Relaxed crystal structures

Zr2SiAsSe2 (P-4m2), relaxed in r2SCAN:
{"group": "P-4m2", "cell": {"a": 3.708, "c": 8.359}, "sites": [["Si", "1a", 0, 0, 0], ["As", "1b", 0.5, 0.5, 0], ["Zr", "2g", 0, 0.5, 0.2519], ["Se", "2g", 0, 0.5, 0.6254]]}

InZr2AsS2 (P-3m1), relaxed in r2SCAN:
{"group": "P-3m1", "cell": {"a": 3.717, "c": 11.645}, "sites": [["As", "1a", 0, 0, 0], ["In", "1b", 0, 0, 0.5], ["Zr", "2d", "1/3", "2/3", 0.1377], ["S", "2d", "2/3", "1/3", 0.2653]]}

InZr2SiS2 (P-3m1), relaxed in r2SCAN:
{"group": "P-3m1", "cell": {"a": 3.744, "c": 10.685}, "sites": [["Si", "1a", 0, 0, 0], ["In", "1b", 0, 0, 0.5], ["Zr", "2d", "1/3", "2/3", 0.1445], ["S", "2d", "2/3", "1/3", 0.2895]]}

Zr2GeSiSe2 (P-4m2), relaxed in r2SCAN:
{"group": "P-4m2", "cell": {"a": 3.667, "c": 8.456}, "sites": [["Si", "1a", 0, 0, 0], ["Ge", "1b", 0.5, 0.5, 0], ["Zr", "2g", 0, 0.5, 0.2565], ["Se", "2g", 0, 0.5, 0.6249]]}

RbZr2S3 (P-3m1), relaxed in r2SCAN:
{"group": "P-3m1", "cell": {"a": 3.799, "c": 10.521}, "sites": [["S", "1a", 0, 0, 0], ["Rb", "1b", 0, 0, 0.5], ["Zr", "2d", "1/3", "2/3", 0.1281], ["S", "2d", "2/3", "1/3", 0.2724]]}

InZr2S3 (P-6m2), relaxed in r2SCAN:
{"group": "P-6m2", "cell": {"a": 3.519, "c": 11.585}, "sites": [["S", "1a", 0, 0, 0], ["In", "1d", "1/3", "2/3", 0.5], ["Zr", "2h", "1/3", "2/3", 0.1497], ["S", "2g", 0, 0, 0.2863]]}

Zr3Si2AsSe3 (Pmmn), relaxed in r2SCAN:
{"group": "Pmmn", "origin": 2, "cell": {"a": 11.038, "b": 3.669, "c": 8.457}, "sites": [["As", "2b", 0.25, 0.75, -0.0016], ["Si", "4f", 0.0757, 0.25, -0.0009], ["Zr", "2a", 0.25, 0.25, 0.2475], ["Zr", "4f", 0.5821, 0.25, 0.2516], ["Se", "2a", 0.25, 0.25, 0.6281], ["Se", "4f", 0.584, 0.25, 0.6274]]}

Zr3Si2AsS3 (Pmmn), relaxed in r2SCAN:
{"group": "Pmmn", "origin": 2, "cell": {"a": 10.856, "b": 3.607, "c": 8.014}, "sites": [["As", "2b", 0.25, 0.75, -0.0015], ["Si", "4f", 0.0761, 0.25, -0.0006], ["Zr", "2a", 0.25, 0.25, 0.2671], ["Zr", "4f", 0.5821, 0.25, 0.2693], ["S", "2a", 0.25, 0.25, 0.6229], ["S", "4f", 0.5838, 0.25, 0.6227]]}

Zr2SiAsSe2 (P21/m), relaxed in r2SCAN:
{"group": "P2_1/m", "cell": {"a": 7.473, "b": 3.696, "c": 8.334, "beta": 89.57}, "sites": [["Si", "2e", 0.1132, 0.25, -0.0018], ["As", "2e", 0.6437, 0.25, 0.0027], ["Zr", "2e", 0.3733, 0.25, 0.248], ["Zr", "2e", 0.8806, 0.25, 0.2564], ["Se", "2e", 0.3773, 0.25, 0.629], ["Se", "2e", 0.8715, 0.25, 0.6231]]}

Zr2SiAsSe2 (Pmmm), relaxed in r2SCAN:
{"group": "Pmmm", "cell": {"a": 3.635, "b": 13.019, "c": 5.19}, "sites": [["As", "2s", 0.5, 0, 0.2383], ["Si", "2r", 0, 0.5, 0.2452], ["Zr", "2n", 0, 0.1312, 0.5], ["Zr", "2o", 0.5, 0.3624, 0], ["Se", "2m", 0, 0.2063, 0], ["Se", "2p", 0.5, 0.2913, 0.5]]}

ZrAsSe (Immm), relaxed in r2SCAN:
{"group": "Immm", "cell": {"a": 3.685, "b": 12.852, "c": 5.232}, "sites": [["As", "4j", 0.5, 0, 0.2377], ["Zr", "4h", 0, 0.1319, 0.5], ["Se", "4g", 0, 0.2106, 0]]}
